Relaxed structures: amorphous P0.5Zr0.5O1.37N0.59 on 4H-SiC

The learned potential PET-MAD made the insulator by melting and quenching. DFT then relaxed each cell, the stacks only partly.

A cell of the glass alone (N20O51P18Zr18), relaxed in r2SCAN:
107
Lattice="11.7124 -0.3328 0.2359 -0.3328 11.365 -0.0805 0.2359 -0.0805 11.7444" pbc="T T T"
O 5.61 9.428 0.105
N 11.106 10.186 0.229
O 10.229 2.365 0.291
O 3.497 3.039 0.264
O 3.659 6.554 0.334
O 6.757 6.698 0.552
Zr 9.796 8.577 0.783
O 8.003 0.891 1.06
O 1.345 1.014 1.207
N 11.079 4.817 1.338
P -0.095 11.329 1.285
Zr 6.916 10.487 1.438
Zr 0.127 2.897 1.535
N 10.666 0.558 2.004
P 6.917 7.159 1.975
Zr 3.679 7.266 2.048
O 7.928 8.384 2.015
Zr 3.708 3.402 2.192
O 5.607 4.329 2.244
N 11.198 7.423 2.161
O 2.012 8.357 2.247
O 4.939 11.025 2.155
O 1.84 3.413 2.462
O 5.556 7.834 2.456
N 0.281 10.29 2.494
P 11.113 5.757 2.578
P 0.557 8.712 2.673
Zr 8.931 1.561 2.79
O 0.893 5.848 3.114
N 7.365 6.067 3.057
O 4.329 1.757 3.201
N 7.918 3.375 3.175
P 6.834 4.513 3.155
O 3.312 5.547 3.194
O 10.547 2.917 3.266
O 7.928 -0.246 3.393
P 4.615 0.279 3.454
N 10.124 5.677 3.834
N 2.945 10.863 4.031
P 2.033 5.613 4.155
O 0.424 8.641 4.203
Zr 0.671 11.004 4.562
O 6.102 4.468 4.657
N 5.514 -0.047 4.831
Zr 9.573 3.775 4.845
O 7.795 8.633 4.813
Zr 8.916 6.994 4.883
O 9.554 1.529 4.994
O 1.172 1.566 4.963
O 2.001 4.35 4.977
O 2.162 6.851 5.008
Zr 7.128 10.384 5.225
P 3.903 10.471 5.29
O 10.421 10.821 5.33
O 4.227 8.987 5.5
O 8.124 5.375 5.767
O 7.776 3.055 6.009
P 6.957 4.314 5.999
P 9.951 0.558 6.146
O 11.058 3.815 6.102
Zr 0.883 3.025 6.214
Zr 0.67 7.862 6.246
N 1.112 9.983 6.314
N 10.289 7.423 6.395
N 8.621 -0.083 6.737
O 3.442 11.02 6.7
N 6.016 4.551 7.216
O 6.292 9.782 7.157
N 10.836 1.295 7.285
O 6.362 7.143 7.265
O 1.232 6.164 7.452
Zr 4.794 8.495 7.489
P 2.144 10.276 7.482
O 2.748 8.891 7.82
O 1.71 2.254 7.924
P 5.733 5.899 7.937
O 4.22 6.408 7.932
P 9.98 7.557 8.02
O 9.429 9.034 8.23
Zr 7.921 10.282 8.456
N 9.01 6.493 8.617
N 11.537 7.621 8.598
N 1.853 11.159 8.704
P 0.69 6.656 8.822
P 10.576 1.457 8.883
P 1.595 1.219 9.077
O 10.331 2.893 9.27
O 9.382 0.527 9.426
O 5.985 5.853 9.475
O 4.811 8.657 9.628
O 1.895 7.066 9.715
N 11.77 0.835 9.815
O 11.64 5.259 9.813
O 6.334 10.704 9.787
N 3.205 4.351 9.929
O 7.277 8.491 9.877
Zr 3.682 6.193 10.054
O 2.593 1.774 10.188
Zr 8.041 6.332 10.312
P 6.04 9.298 10.343
P 2.69 3.224 10.868
O 8.722 4.607 11.007
Zr 10.557 4.13 11.13
O 9.68 7.216 11.269
O 1.293 3.465 11.435
Zr 10.224 0.276 11.584
O 8.693 9.973 11.839

A cell of the glass alone (N20O51P18Zr18), relaxed in r2SCAN:
107
Lattice="11.4889 -0.1137 0.0806 -0.1137 11.4087 -0.0399 0.0806 -0.0399 11.8889" pbc="T T T"
O 3.073 3.644 0.041
O 4.235 6.523 0.125
P 3.834 9.717 0.098
Zr 9.507 4.98 0.42
O 10.518 10.909 0.409
N 5.102 10.68 0.473
O 7.811 6.252 0.588
O 9.948 8.067 0.921
O 7.429 9.011 0.992
P 5.352 0.765 1.07
O 11.097 5.858 1.303
N 0.916 8.234 1.264
N 3.559 8.681 1.345
O 5.781 3.977 1.37
P 4.064 7.115 1.494
P 11.06 7.361 1.705
O 6.656 1.037 1.895
P 10.286 11.048 1.905
N 4.173 1.354 1.969
O 8.556 4.307 2.058
P 2.11 8.344 2.265
O 9.861 1.012 2.379
Zr 7.098 5.532 2.361
O 5.275 6.804 2.41
P 7.899 9.166 2.426
O 0.258 10.976 2.393
N 2.84 6.852 2.583
N 9.238 10.078 2.585
O 8.013 7.757 3.05
Zr 5.602 2.755 3.103
O 10.716 7.361 3.209
O 6.981 10.036 3.308
P 3.871 0.589 3.426
Zr 8.164 0.405 3.48
O 2.274 0.517 3.536
N 1.908 9.292 3.51
O 4.374 10.685 3.561
P 1.197 10.676 3.66
N 5.701 4.599 4.078
O 7.212 2.159 4.178
Zr 3.969 6.019 4.25
O 4.319 1.731 4.362
O 7.778 5.761 4.449
Zr 9.327 7.39 4.734
O 3.145 4.255 4.835
O 0.429 10.942 4.91
N 0.64 4.394 5.123
O 9.639 3.471 5.224
O 8.917 0.521 5.314
P 6.598 5.191 5.331
O 9.885 9.111 5.387
O 2.387 6.393 5.51
P 1.999 4.886 5.681
O 10.23 5.899 5.742
N 5.506 6.473 5.702
P 10.681 4.426 5.831
Zr 7.984 2.464 6.072
N 7.668 7.949 6.198
Zr 10.298 10.757 6.354
N 7.063 4.384 6.601
P 6.187 7.642 6.552
O 11.295 1.36 7.062
O 6.455 1.588 7.15
O 2.299 4.531 7.21
N 10.762 4.033 7.411
O 11.427 9.558 7.666
O 9.096 2.11 7.824
O 8.81 10.313 7.751
P 10.639 2.468 7.863
N 5.751 8.124 7.962
O 8.875 6.207 8.221
Zr 8.147 8.143 8.277
O -0.007 7.338 8.394
P 6.176 1.602 8.658
P 2.575 4.942 8.752
O 3.547 6.128 8.764
P 11.355 8.68 8.9
O 4.964 0.671 9.027
Zr 7.353 4.818 9.072
Zr 10.678 5.458 9.129
O 7.272 0.626 9.294
N 6.209 3.016 9.348
N 11.084 2.61 9.41
O 3.239 3.671 9.365
N 1.215 5.08 9.553
O 9.876 8.792 9.571
Zr 9.022 11.12 9.584
O 11.064 -0.132 9.671
Zr 5.067 7.143 9.861
N 7.182 7.12 9.886
O 0.898 9.173 9.876
N 8.998 4.055 10.251
O 5.69 5.199 10.299
O 7.633 9.769 10.333
Zr 5.787 10.757 10.286
P 9.946 2.751 10.526
N 4.512 9.046 10.632
O 1.673 1.339 10.816
Zr 1.579 3.285 10.785
O 9.957 6.392 10.825
O 9.2 1.485 10.884
Zr 0.771 10.987 10.935
Zr 5.01 3.583 11.276
Zr 8.513 7.844 11.374
O 5.593 1.496 11.616
O 10.875 3.262 11.74
O 2.614 10.436 11.859

A cell of the glass alone (N20O51P18Zr18), relaxed in r2SCAN:
107
Lattice="11.4375 -0.0062 -0.0595 -0.0062 11.5163 0.215 -0.0595 0.215 11.5173" pbc="T T T"
Zr 9.409 0.099 0.153
O 0.176 1.642 0.27
N 7.381 0.342 0.361
O 3.447 10.674 0.421
O 7.962 7.515 0.678
P 7.543 3.046 0.804
Zr 10.954 3.846 0.823
O 7.661 4.613 0.881
N 9.08 2.498 1.04
O 4.163 3.897 1.145
P 2.85 4.694 1.082
O 4.8 0.985 1.295
O 1.571 3.891 1.31
N 5.685 10.008 1.284
P 4.38 10.921 1.591
P 0.395 1.04 1.66
P 7.115 10.777 1.754
O 10.888 11.316 1.833
N 10.314 5.66 1.901
N 8.491 10.049 1.912
Zr 8.263 6.162 2.014
O 11.003 8.333 1.96
O 2.887 5.832 2.095
O 1.768 0.646 2.155
N 6.81 2.628 2.228
P 5.806 1.448 2.487
N 11.237 2.213 2.603
P 10.833 7.015 2.714
N 6.548 0.07 2.925
O 3.843 10.701 2.998
Zr 9.006 2.016 3.403
Zr 10.009 9.778 3.445
O 0.669 6.699 3.563
O 9.327 0.25 3.678
N 4.802 1.67 3.728
N 9.504 7.435 3.66
O 7.421 5.493 3.847
O 1.181 3.973 4.035
O 0.422 10.146 3.979
P 0.414 2.679 4.091
Zr 2.376 5.729 4.136
Zr 2.081 11.014 4.194
N 4.085 4.246 4.407
O 2.669 8.95 4.55
O 1.365 1.615 4.75
P 4.459 2.812 4.761
O 10.553 2.703 4.861
N 4.098 6.853 4.867
Zr 5.771 5.647 5.15
O 5.164 9.204 5.108
Zr 5.261 11.248 5.055
O 7.732 2.284 5.178
P 3.873 8.37 5.249
Zr 8.836 6.421 5.316
O 3.445 11.322 5.649
O 9.945 9.818 5.705
O 10.464 5.253 5.824
O 1.51 5.849 6.002
O 7.028 6.807 6.026
N 4.697 2.197 6.177
O 6.855 11.614 6.292
P 7.551 1.426 6.432
O 0.468 11.216 6.609
P 0.313 5.246 6.742
O 5.852 4.398 6.806
O 3.476 8.492 6.815
O 8.992 1.099 6.943
Zr 0.925 1.719 6.93
P 10.834 10.132 6.895
O 9.436 7.445 6.953
O 0.708 3.815 7.137
P 5.495 3.005 7.358
N 0.128 8.82 7.638
N 6.814 2.113 7.691
P 10.594 7.545 7.918
O 2.423 1.385 7.992
N 0.016 6.164 8.075
P 9.698 0.671 8.335
O 10.944 1.571 8.279
O 5.185 7.426 8.253
P 3.698 7.995 8.266
N 10.084 10.654 8.276
O 2.788 6.855 8.616
O 4.717 3.068 8.658
O 3.641 9.215 9.156
O 10.031 7.834 9.344
O 7.364 7.093 9.415
N 8.852 0.936 9.628
P 5.891 6.86 9.604
O 4.859 0.231 9.684
Zr 2.88 0.784 9.84
O 5.476 5.427 9.754
Zr 6.771 1.027 9.916
Zr 1.221 6.221 9.947
Zr 0.087 9.629 9.871
N 6.973 10.074 10.126
O 1.24 11.125 10.176
Zr 8.351 8.659 10.521
O 1.016 7.978 10.591
O 3.111 2.485 10.675
Zr 4.655 3.765 10.664
O 11.326 4.954 10.706
O 5.293 7.697 10.737
Zr 5.131 9.77 10.679
N 6.542 2.922 11.028
O 9.922 10.017 10.979
O 2.804 5.402 11.101

A cell of the glass alone (N20O51P18Zr18), relaxed in r2SCAN:
107
Lattice="11.2689 0.1067 -0.0182 0.1067 11.4954 0.2701 -0.0182 0.2701 11.3478" pbc="T T T"
O 5.954 5.39 0.386
O 8.256 1.34 0.594
O 1.503 4.89 0.739
P 5.112 9.849 0.673
O 0.932 2.094 0.78
O 3.677 2.1 0.837
O 6.501 10.465 0.776
N 1.805 10.767 1.014
O 9.434 3.456 1.392
Zr 10.243 1.44 1.514
O 8.748 9.357 1.649
N 6.681 3.206 1.818
Zr 3.325 0.325 1.906
Zr 2.418 3.412 1.943
O 4.197 4.297 2.006
N 4.247 9.561 1.984
O 4.915 7.073 2.121
P 8.183 3.801 2.192
O 1.001 8.567 2.238
O 7.934 5.307 2.3
P 1.013 10.021 2.252
N 10.8 10.836 2.285
O 5.144 0.406 2.555
Zr 5.821 5.268 2.645
Zr 6.833 1.236 2.66
P 9.384 10.167 2.746
P 4.536 8.313 2.98
O 8.643 11.538 3.02
O 2.524 1.753 3.15
O 11.017 1.874 3.356
O 1.844 10.817 3.423
N 8.437 2.977 3.612
O 1.722 4.413 3.562
O 3.25 7.992 3.756
N 5.736 8.572 4.002
O 9.39 9.38 4.06
N 6.312 1.86 4.639
N 6.545 4.544 4.606
O 10.729 4.621 4.657
Zr 1.574 0.868 4.755
P 7.311 3.108 4.842
P 0.978 4.386 4.897
Zr 10.125 2.712 5.021
O 0.995 8.371 5.029
N 4.431 5.85 5.296
O 5.036 10.725 5.294
P 5.516 9.276 5.373
O 1.028 2.924 5.484
Zr 2.87 7.038 5.481
O 10.927 0.769 5.733
O 3.207 1.392 5.704
O 1.556 5.477 5.772
P 5.797 5.312 5.883
O 9.224 6.72 5.946
Zr 8.992 9.079 6.039
Zr 5.042 0.955 6.077
N 8.291 2.983 6.124
O 6.811 9.273 6.212
P 1.047 9.179 6.279
O 1.985 10.454 6.303
O 4.484 8.593 6.396
N 6.67 6.534 6.496
N 8.795 10.997 6.619
N 10.918 9.746 6.862
O 5.757 4.186 6.974
P 8.218 6.424 7.039
P 10.269 11.294 7.064
O 1.902 8.219 7.243
O 5.878 1.667 7.81
O 11.12 4.597 7.849
O 8.3 7.803 7.857
Zr 7.347 3.298 7.967
N 8.269 5.218 8.113
Zr 6.18 8.199 8.069
O 4.223 11.287 8.09
N 10.529 0.481 8.18
Zr 3.148 9.642 8.188
O 4.277 8.24 8.991
N 8.405 1.647 9.337
P 0.049 4.616 9.304
O 6.889 9.583 9.256
Zr 4.567 1.265 9.359
O 6.203 6.625 9.408
P 9.697 0.625 9.503
O 4.427 3.132 9.588
O 1.221 5.701 9.649
O 0.864 3.288 9.805
O 2.096 10.05 9.877
N 2.106 1.105 10.036
Zr 8.064 5.739 10.142
O 10.158 5.041 10.209
N 7.263 3.701 10.321
O 9.318 10.798 10.404
P 0.84 1.942 10.594
P 7.589 2.148 10.63
N 10.679 1.33 10.66
O 3.533 5.175 10.663
O 6.112 1.586 10.788
Zr 4.733 7.002 10.759
P 2.146 5.858 10.924
O 8.335 7.558 10.903
P 2.441 11.106 10.938
Zr 7.89 9.461 11.005
O 2.571 7.305 11.053
N 4.11 11.148 11.175
O 5.475 8.781 11.342
Zr 5.163 3.701 11.397

A cell of the glass alone (N20O51P18Zr18), relaxed in r2SCAN:
107
Lattice="11.0451 0.0298 0.0006 0.0298 11.4281 -0.0169 0.0006 -0.0169 11.3993" pbc="T T T"
N 10.63 9.844 -0.011
O 6.456 1.944 0.224
N 1.235 3.636 0.38
O 9.552 4.271 0.357
O 6.092 9.858 0.641
N 4.051 11.323 0.609
N 1.826 1.088 0.719
O 0.855 6.38 0.854
O 7.466 6.225 1.039
P 0.972 2.335 1.12
O 8 0.358 1.212
O 8.655 9.079 1.169
N 1.839 9.879 1.233
O 5.539 4.011 1.26
P 2.569 11.243 1.489
P 10.118 9.523 1.552
Zr 5.94 0.346 1.772
P 9.709 3.766 1.835
Zr 6.989 7.88 1.867
N 10.671 2.359 2.004
O 10.796 8.376 2.279
N 8.362 3.187 2.392
O 10.166 10.799 2.379
O 4.648 1.954 2.481
O 10.359 4.872 2.666
Zr 9.006 1.089 2.83
Zr 0.505 6.428 2.887
O 5.351 7.335 2.855
N 2.729 0.247 3.014
Zr 6.403 3.434 3.073
O 5.495 10.755 3.292
O 6.89 1.438 3.42
P 3.527 1.513 3.443
O 2.551 2.805 3.439
O 8.379 7.351 3.389
N 2.317 5.532 3.618
O 4.455 4.375 4.054
P 2.894 4.186 4.228
O 7.152 9.253 4.171
Zr 4.244 6.589 4.28
O 7.071 4.51 4.6
P 8.295 8.317 4.558
N 8.685 0.257 4.696
O 10.739 6.752 4.662
O 4.169 1.336 4.834
O 9.58 9.212 4.862
Zr 6.591 11.252 4.899
O 2.144 10.084 5.193
O 3.01 7.793 5.355
O 2.578 3.887 5.677
P 9.39 10.702 5.719
O 5.381 6.372 5.86
N 8.109 7.535 5.989
O 1.72 1.333 6.067
P 2.223 8.865 6.101
Zr 3.19 0.066 6.239
Zr 6.977 5.397 6.319
O 5.237 10.719 6.43
Zr 10.458 7.026 6.531
O 10.614 10.973 6.455
O 6.626 1.274 6.601
O 0.89 8.391 6.604
N 8.036 10.231 6.624
O 9.25 5.099 6.806
P 8.112 8.701 7.23
N 8.724 2.601 7.295
O 0.819 5.79 7.253
O 3.013 9.468 7.333
Zr 2.016 2.687 7.413
O 6.388 3.667 7.388
P 7.189 2.37 7.524
P 9.546 3.865 7.708
O 11.035 3.436 7.782
O 3.468 1.191 7.994
N 6.707 8.734 8.035
N 9.4 8.348 8.085
Zr 6.343 10.958 8.141
O 2.654 4.482 8.305
P 1.796 5.722 8.444
O 2.635 6.982 8.383
O 7.067 6.19 8.527
O 6.946 1.596 8.905
P 6.413 7.496 9.031
O 9.309 4.373 9.176
O 4.956 7.426 9.306
Zr 3.156 8.671 9.324
O 1.546 2.132 9.397
N 4.913 10.583 9.678
O 8.028 10.684 9.701
N 0.929 5.594 9.801
N 2.033 10.51 10.034
Zr 3.083 0.929 10.076
Zr 0.114 3.451 10.117
Zr 9.157 8.877 10.125
O 7.289 7.726 10.348
O 9.859 1.88 10.433
O 6.637 4.135 10.467
N 1.343 8.142 10.459
Zr 8.174 1.033 10.645
O 4.386 2.772 10.645
Zr 8.205 5.622 10.672
N 9.9 6.978 10.685
P 0.473 6.77 10.828
P 1.229 9.649 11.148
P 4.782 10.043 11.207
P 5.67 3.27 11.296
O 4.011 8.742 11.26

A cell of the glass alone (N20O51P18Zr18), relaxed in r2SCAN:
107
Lattice="11.191 -0.0944 -0.086 -0.0944 11.7797 0.166 -0.086 0.166 11.3901" pbc="T T T"
O 7.275 4.314 0.185
P 2.699 3.119 0.407
O 9.92 5.026 0.396
Zr 4.292 10.673 0.684
O 0.231 0.135 0.936
N 5.888 0.556 0.959
Zr 7.305 2.239 1.014
O 7.388 6.909 1.128
O 9.52 2.401 1.216
N 3.287 4.406 1.187
N 3.603 8.751 1.192
O 2.387 1.915 1.509
O 1.248 5.929 1.465
O 5.71 3.387 1.897
O 8.115 0.235 2.041
Zr 9.553 4.308 2.234
P 2.465 5.348 2.195
O 3.536 6.506 2.433
N 5.987 10.104 2.409
O 3.43 11.554 2.394
P 6.467 11.611 2.352
P 3.405 8.092 2.6
P 3.068 1.121 2.689
P 7.418 6.7 2.671
O 8.809 6.05 2.916
N 7.867 3.217 3.016
P 6.402 3.961 3.215
N 6.342 5.592 3.252
O 4.022 1.979 3.439
O 2.143 8.323 3.414
N 7.214 7.997 3.534
O 6.415 0.556 3.588
O 1.834 0.77 3.642
N 2.189 4.653 3.575
O 4.617 8.324 3.593
O 10.85 4.384 3.702
P 6.074 9.08 3.691
Zr 8.489 1.089 3.945
P 0.961 4.802 4.544
N 5.655 3.633 4.584
O 10.472 8.832 4.651
O 10.377 1.831 4.956
P 2.241 0.106 5.066
N 6.143 9.804 5.091
Zr 5.351 1.621 5.213
O 8.877 11.268 5.195
O 3.734 0.169 5.273
O 0.913 6.157 5.29
Zr 1.059 8.374 5.274
O 1.592 10.487 5.332
Zr 5.484 5.531 5.481
O 7.517 1.546 5.607
N 1.018 3.719 5.778
P 0.398 2.249 5.989
N 1.483 1.075 6.093
Zr 9.556 9.472 6.277
N 5.369 7.65 6.42
O 2.774 8.178 6.413
N 3.719 5.766 6.494
P 6.027 9.167 6.551
Zr 9.285 0.761 6.741
O 5.04 2.198 6.991
O 6.696 4.935 6.99
P 3.891 7.316 6.994
O -0.063 8.369 7.176
N 7.569 8.942 7.197
O 10.922 2.051 7.312
N 10.365 11.041 7.292
Zr 1.981 4.86 7.407
N 5.205 10.081 7.572
O 7.719 3.032 8.161
O 2.84 3.442 8.193
Zr 1.043 11.79 8.226
P 6.954 4.428 8.388
O 3.766 7.389 8.528
O 2.843 0.773 8.641
O 8.439 0.753 8.601
Zr 4.217 2.053 8.825
P 7.804 8.988 8.818
O 1.496 9.988 8.759
O 0.872 5.453 8.915
O 9.293 9.263 8.934
O 5.454 0.291 9.133
O 7.981 5.28 9.085
P 5.434 10.563 9.06
O 5.697 4.149 9.208
P 8.275 2.073 9.299
Zr 0.095 8.683 9.259
O 7.016 10.22 9.408
O 7.399 7.79 9.663
O 9.61 2.611 9.8
O 0.387 0.525 9.993
O 10.128 7.005 10.162
N 4.594 9.833 10.23
O 7.263 2.006 10.404
O 1.56 7.579 10.397
Zr 3.579 8.022 10.494
N 3.838 2.93 10.847
Zr 0.456 5.844 10.82
Zr 8.286 6.275 10.851
O 4.672 6.459 11.001
O 0.034 9.944 11.06
Zr 10.885 2.012 11.297
N 1.102 3.552 11.283
P 0.696 11.27 11.338
Zr 5.092 4.616 11.373
O 2.212 11.242 11.424
